Relaxed structures from a DFT study of an adlayer of atomic F on Si/Ti-terminated Ti5Si3(0001)

They can include metastable forms and reference structures, such as a clean host or a free molecule. Learned potentials proposed many of the starting structures, and made any amorphous part.

A slab (F25Si36Ti54, net moment 0.8 μB), relaxed in rev-vdW-DF2 with the first 48 atoms held:
115
Lattice="12.894 0 0 -6.447 11.1665 0 0 0 22.5" pbc="T T F"
Si 6.447 0.807 6
Si 2.525 1.458 6
Si 10.369 1.458 6
Ti 0 1.858 6
Ti 4.838 2.793 6
Ti 8.056 2.793 6
Si 0 4.529 6
Si 3.922 5.18 6
Si 8.972 5.18 6
Ti 6.447 5.58 6
Ti -1.609 6.515 6
Ti 1.609 6.515 6
Si 6.447 8.251 6
Si -2.525 8.902 6
Si 2.525 8.902 6
Ti 0 9.303 6
Ti -4.838 10.237 6
Ti 4.838 10.237 6
Ti 4.298 0 7.276
Ti 8.596 0 7.276
Ti -2.149 3.722 7.276
Ti 2.149 3.722 7.276
Ti -4.298 7.444 7.276
Ti 4.298 7.444 7.276
Ti 1.609 0.929 8.552
Ti 11.285 0.929 8.552
Ti 6.447 1.864 8.552
Si 3.922 2.264 8.552
Si 8.972 2.264 8.552
Si 0 2.915 8.552
Ti 4.838 4.651 8.552
Ti 8.056 4.651 8.552
Ti 0 5.586 8.552
Si -2.525 5.987 8.552
Si 2.525 5.987 8.552
Si 6.447 6.637 8.552
Ti -1.609 8.373 8.552
Ti 1.609 8.373 8.552
Ti 6.447 9.308 8.552
Si -3.922 9.709 8.552
Si 3.922 9.709 8.552
Si 0 10.36 8.552
Ti 4.298 0 9.829
Ti 8.596 0 9.829
Ti -2.149 3.722 9.829
Ti 2.149 3.722 9.829
Ti -4.298 7.444 9.829
Ti 4.298 7.444 9.829
Ti 5.037 10.259 10.812
Si 6.453 0.826 10.973
Ti 0.025 1.778 11.015
Ti 8.078 2.795 10.985
Ti -0.038 9.247 11.016
Si 2.549 1.44 11.084
Si 10.394 1.453 11.067
Ti 4.81 2.801 11.11
Si 8.981 5.219 11.129
Ti 6.442 5.539 11.103
Ti -1.591 6.536 11.094
Si 6.447 8.206 11.109
Si -2.544 8.926 11.134
Si 2.502 8.945 11.142
Ti -4.865 10.219 11.077
Si -0.036 4.469 11.156
Si 3.885 5.215 11.21
Ti 1.583 6.496 11.162
Ti 10.585 3.631 12.504
Ti 2.106 3.661 12.502
Ti -4.296 7.578 12.476
Ti 4.301 7.641 12.526
Ti -1.776 11.066 12.469
Si 3.504 10.661 12.648
Ti 1.067 10.91 13.027
Si 9.067 1.8 13.273
Si 3.635 1.959 13.37
Ti 6.49 2.295 13.361
Si -0.122 3.036 13.389
Ti 6.252 9.658 13.421
Si -2.705 5.904 13.523
Si 2.649 6.058 13.534
Si 6.453 6.883 13.515
Si -3.852 10.258 13.519
Ti 4.882 4.62 13.639
Ti -0.082 5.692 13.577
Ti -1.651 8.36 13.618
Ti 1.805 8.468 13.612
F 5.942 0.494 14.071
F 3.698 8.681 14.21
F 12.588 0.38 14.287
F 6.812 4.027 14.264
F 0.083 7.627 14.309
F -3.643 8.621 14.318
F 2.901 4.512 14.382
F 4.775 2.673 14.66
Ti 1.307 1.635 14.926
F -2.131 6.695 14.992
F 2.293 6.767 15.033
F 6.562 9.166 15.13
F -4.314 10.919 15.076
F 6.932 6.584 15.157
Ti 11.177 1.971 15.294
F 0.159 5.124 15.278
F -1.051 9.513 15.484
F 10.257 0.477 15.65
F 5.019 5.129 15.617
Si 0.588 9.938 15.664
F 2.332 2.502 16.067
F 10.507 3.268 16.24
F -0.106 1.756 16.327
F 8.491 4.987 16.349
F 6.951 0.139 16.488
Ti 6.735 4.996 16.523
F 1.1 8.848 16.718
F 6.477 3.321 16.997
F 6.425 5.936 17.959

A slab (F26Si36Ti54, net moment 1.1 μB), relaxed in rev-vdW-DF2 with the first 48 atoms held:
116
Lattice="12.894 0 0 -6.447 11.1665 0 0 0 22.5" pbc="T T F"
Si 6.447 0.807 6
Si 2.525 1.458 6
Si 10.369 1.458 6
Ti 0 1.858 6
Ti 4.838 2.793 6
Ti 8.056 2.793 6
Si 0 4.529 6
Si 3.922 5.18 6
Si 8.972 5.18 6
Ti 6.447 5.58 6
Ti -1.609 6.515 6
Ti 1.609 6.515 6
Si 6.447 8.251 6
Si -2.525 8.902 6
Si 2.525 8.902 6
Ti 0 9.303 6
Ti -4.838 10.237 6
Ti 4.838 10.237 6
Ti 4.298 0 7.276
Ti 8.596 0 7.276
Ti -2.149 3.722 7.276
Ti 2.149 3.722 7.276
Ti -4.298 7.444 7.276
Ti 4.298 7.444 7.276
Ti 1.609 0.929 8.552
Ti 11.285 0.929 8.552
Ti 6.447 1.864 8.552
Si 3.922 2.264 8.552
Si 8.972 2.264 8.552
Si 0 2.915 8.552
Ti 4.838 4.651 8.552
Ti 8.056 4.651 8.552
Ti 0 5.586 8.552
Si -2.525 5.987 8.552
Si 2.525 5.987 8.552
Si 6.447 6.637 8.552
Ti -1.609 8.373 8.552
Ti 1.609 8.373 8.552
Ti 6.447 9.308 8.552
Si -3.922 9.709 8.552
Si 3.922 9.709 8.552
Si 0 10.36 8.552
Ti 4.298 0 9.829
Ti 8.596 0 9.829
Ti -2.149 3.722 9.829
Ti 2.149 3.722 9.829
Ti -4.298 7.444 9.829
Ti 4.298 7.444 9.829
Si 10.321 1.487 10.953
Ti -1.518 6.568 11.014
Si -2.517 8.896 11.004
Ti 0.004 9.25 10.977
Ti 4.873 10.284 11.044
Si 2.551 1.441 11.146
Ti 0.002 1.832 11.102
Ti 4.872 2.775 11.074
Ti 7.978 2.823 11.062
Si -0.011 4.496 11.14
Si 3.939 5.167 11.106
Si 9.013 5.203 11.089
Si 6.455 8.246 11.146
Si 2.53 8.888 11.105
Si 6.444 0.743 11.191
Ti 6.475 5.629 11.212
Ti 1.688 6.453 11.327
Ti -4.792 10.206 11.45
Ti 8.664 0.24 12.455
Ti 10.497 3.507 12.487
Ti 2.154 3.659 12.466
Ti 4.326 7.352 12.484
Ti -4.177 7.641 12.453
Ti -2.223 10.924 12.461
Ti 11.274 0.959 13.213
Si -2.57 5.892 13.241
Si 3.723 9.624 13.26
Si 4.157 1.98 13.398
Si 0.113 10.48 13.449
Ti 1.281 1.02 13.526
Ti 5.251 4.383 13.511
Ti 6.206 9.461 13.534
Ti 8.244 4.634 13.555
Ti -0.071 5.676 13.559
Si 6.73 6.609 13.557
Si -0.201 3.163 13.693
Si 2.37 5.976 13.695
Ti 1.527 8.498 13.675
Ti 6.698 1.8 13.755
F 3.278 4.574 14.117
Si -4.244 9.886 14.108
F 2.62 2.399 14.184
Ti -1.475 8.396 14.205
F 9.682 0.561 14.29
F 12.6 0.112 14.418
F 5.657 7.636 14.381
F -3.561 8.268 14.443
F -2.443 10.239 14.396
F 6.835 3.648 14.5
F 3.37 7.003 14.546
F 0.138 7.438 14.675
F -1.983 6.413 14.846
F 4.476 9.641 14.811
F 6.353 0.197 15.011
F 0.439 2.255 15.018
F 4.812 2.396 14.955
Si 9.699 2.745 14.971
F -0.635 4.322 15.018
F 7.59 6.187 14.964
F 5.274 5.336 15.09
F 1.477 5.6 15.086
F 2.141 0.077 15.181
F 7.433 9.263 15.192
F 1.953 9.117 15.319
F 8.244 1.988 15.369
F 9.174 4.23 15.548
F -1.446 8.746 15.967
F 10.631 2.23 16.162

A slab (F26Si36Ti54, net moment 1 μB), relaxed in rev-vdW-DF2 with the first 48 atoms held:
116
Lattice="12.894 0 0 -6.447 11.1665 0 0 0 22.5" pbc="T T F"
Si 6.447 0.807 6
Si 2.525 1.458 6
Si 10.369 1.458 6
Ti 0 1.858 6
Ti 4.838 2.793 6
Ti 8.056 2.793 6
Si 0 4.529 6
Si 3.922 5.18 6
Si 8.972 5.18 6
Ti 6.447 5.58 6
Ti -1.609 6.515 6
Ti 1.609 6.515 6
Si 6.447 8.251 6
Si -2.525 8.902 6
Si 2.525 8.902 6
Ti 0 9.303 6
Ti -4.838 10.237 6
Ti 4.838 10.237 6
Ti 4.298 0 7.276
Ti 8.596 0 7.276
Ti -2.149 3.722 7.276
Ti 2.149 3.722 7.276
Ti -4.298 7.444 7.276
Ti 4.298 7.444 7.276
Ti 1.609 0.929 8.552
Ti 11.285 0.929 8.552
Ti 6.447 1.864 8.552
Si 3.922 2.264 8.552
Si 8.972 2.264 8.552
Si 0 2.915 8.552
Ti 4.838 4.651 8.552
Ti 8.056 4.651 8.552
Ti 0 5.586 8.552
Si -2.525 5.987 8.552
Si 2.525 5.987 8.552
Si 6.447 6.637 8.552
Ti -1.609 8.373 8.552
Ti 1.609 8.373 8.552
Ti 6.447 9.308 8.552
Si -3.922 9.709 8.552
Si 3.922 9.709 8.552
Si 0 10.36 8.552
Ti 4.298 0 9.829
Ti 8.596 0 9.829
Ti -2.149 3.722 9.829
Ti 2.149 3.722 9.829
Ti -4.298 7.444 9.829
Ti 4.298 7.444 9.829
Si 10.34 1.523 11.041
Ti 0 1.765 10.98
Ti 4.899 2.824 11.019
Ti -0.011 9.245 10.985
Si 2.555 1.476 11.06
Ti 7.977 2.793 11.061
Si -0.027 4.454 11.087
Si 3.898 5.189 11.089
Ti -1.571 6.517 11.067
Ti 1.574 6.532 11.092
Si -2.51 8.89 11.068
Ti 4.858 10.27 11.088
Si 6.431 0.757 11.164
Si 9.016 5.155 11.171
Ti 6.446 5.632 11.217
Si 6.482 8.263 11.162
Si 2.533 8.916 11.182
Ti -4.753 10.235 11.426
Ti 4.323 7.41 12.423
Ti -2.209 11.016 12.434
Ti 8.632 0.208 12.473
Ti 1.977 3.62 12.468
Ti -4.176 7.602 12.469
Ti 10.797 3.544 12.702
Ti 11.338 0.935 13.321
Si 3.915 2.142 13.305
Si 3.772 9.743 13.334
Ti 1.486 1.128 13.372
Ti 0.003 5.615 13.4
Si -2.616 5.828 13.405
Si 2.651 5.777 13.415
Ti 4.894 4.553 13.541
Si 6.685 6.649 13.536
Ti 6.295 9.631 13.542
Si 0.137 10.383 13.459
Ti 6.437 1.821 13.612
Ti 8.099 4.522 13.599
Ti 1.566 8.356 13.84
Ti -1.523 8.307 14.062
F 1.464 2.865 14.249
F 3.532 8.184 14.249
Si -4.175 9.988 14.162
F 9.548 0.877 14.307
F -2.437 10.212 14.343
F -0.06 0.411 14.416
F 6.466 3.657 14.44
F 5.774 7.787 14.426
F -3.625 8.304 14.423
F 0.07 7.274 14.534
F 4.608 10.108 14.827
F 6.105 0.152 14.873
F 4.175 2.722 14.894
F 2.228 6.332 14.949
F 7.357 6.054 14.973
F -2.158 6.443 14.962
F 2.279 0.253 15.136
Si 9.25 2.556 15.062
F 4.766 5.418 15.141
Si -1.011 3.633 15.24
F -5.403 9.462 15.247
F 7.731 1.856 15.305
F 0.242 4.785 15.271
F 1.606 9.09 15.502
F 8.652 4.053 15.598
F -1.392 8.708 15.815
F -0.306 2.403 15.987
F 9.928 2.018 16.411
F -1.834 4.34 16.416

A slab (F26Si36Ti54, net moment 1.1 μB), relaxed in rev-vdW-DF2 with the first 48 atoms held:
116
Lattice="12.894 0 0 -6.447 11.1665 0 0 0 22.5" pbc="T T F"
Si 6.447 0.807 6
Si 2.525 1.458 6
Si 10.369 1.458 6
Ti 0 1.858 6
Ti 4.838 2.793 6
Ti 8.056 2.793 6
Si 0 4.529 6
Si 3.922 5.18 6
Si 8.972 5.18 6
Ti 6.447 5.58 6
Ti -1.609 6.515 6
Ti 1.609 6.515 6
Si 6.447 8.251 6
Si -2.525 8.902 6
Si 2.525 8.902 6
Ti 0 9.303 6
Ti -4.838 10.237 6
Ti 4.838 10.237 6
Ti 4.298 0 7.276
Ti 8.596 0 7.276
Ti -2.149 3.722 7.276
Ti 2.149 3.722 7.276
Ti -4.298 7.444 7.276
Ti 4.298 7.444 7.276
Ti 1.609 0.929 8.552
Ti 11.285 0.929 8.552
Ti 6.447 1.864 8.552
Si 3.922 2.264 8.552
Si 8.972 2.264 8.552
Si 0 2.915 8.552
Ti 4.838 4.651 8.552
Ti 8.056 4.651 8.552
Ti 0 5.586 8.552
Si -2.525 5.987 8.552
Si 2.525 5.987 8.552
Si 6.447 6.637 8.552
Ti -1.609 8.373 8.552
Ti 1.609 8.373 8.552
Ti 6.447 9.308 8.552
Si -3.922 9.709 8.552
Si 3.922 9.709 8.552
Si 0 10.36 8.552
Ti 4.298 0 9.829
Ti 8.596 0 9.829
Ti -2.149 3.722 9.829
Ti 2.149 3.722 9.829
Ti -4.298 7.444 9.829
Ti 4.298 7.444 9.829
Ti 8.006 2.784 10.98
Ti 4.886 2.867 11.027
Ti 6.439 5.543 11.015
Si -2.534 8.913 11.024
Ti 0.008 9.292 11.005
Ti -4.885 10.286 11.003
Si 6.438 0.79 11.113
Si 2.57 1.464 11.127
Si 10.357 1.466 11.089
Ti 0.016 1.825 11.068
Si 3.902 5.229 11.128
Si 8.967 5.164 11.133
Ti -1.607 6.501 11.074
Si 6.477 8.224 11.096
Ti 4.849 10.204 11.148
Si -0.02 4.487 11.152
Ti 1.56 6.544 11.173
Si 2.551 8.951 11.177
Ti 2.181 3.76 12.415
Ti 4.319 7.493 12.466
Ti -4.227 7.781 12.514
Ti -2.359 10.959 12.543
Ti 8.608 0.3 12.574
Ti 10.396 3.49 12.668
Si -2.799 5.952 13.295
Ti -1.353 8.244 13.306
Ti 11.755 0.821 13.386
Si 3.98 2.18 13.359
Si 0.117 3.015 13.379
Si 6.532 6.758 13.353
Si -0.05 10.586 13.391
Ti 6.535 2.012 13.507
Si 3.885 9.937 13.456
Ti -0.087 5.708 13.598
Si 2.545 6.201 13.601
Ti 6.581 9.273 13.55
Ti 4.872 4.684 13.679
Ti 1.797 1.083 13.777
F -1.134 4.025 14.221
F 6.739 3.944 14.259
F 2.824 4.627 14.273
F 0.271 7.687 14.366
F 3.875 8.493 14.439
F -6.022 11.011 14.444
F -4.353 8.756 14.489
F 8.695 0.972 14.687
F -1.702 6.421 14.685
Si -3.077 9.938 14.735
F -0.105 2.074 14.822
Si 9.676 2.325 14.838
F 4.436 2.95 14.836
Ti 8.382 4.963 14.843
Ti 1.821 8.88 14.764
F 4.428 10.827 14.884
F 7.109 6.417 15.042
F 0.261 10.075 15.105
F 6.347 1.468 15.225
F 0.613 5.295 15.243
F 2.389 6.922 15.156
F 6.141 8.761 15.232
F 4.896 5.433 15.34
F -2.016 8.759 15.291
F 2.323 1.682 15.383
F 8.509 3.155 15.785
F 10.587 1.984 16.107
F 9.287 5.539 16.228
F -3.544 10.446 16.172
F 2.36 9.421 16.338
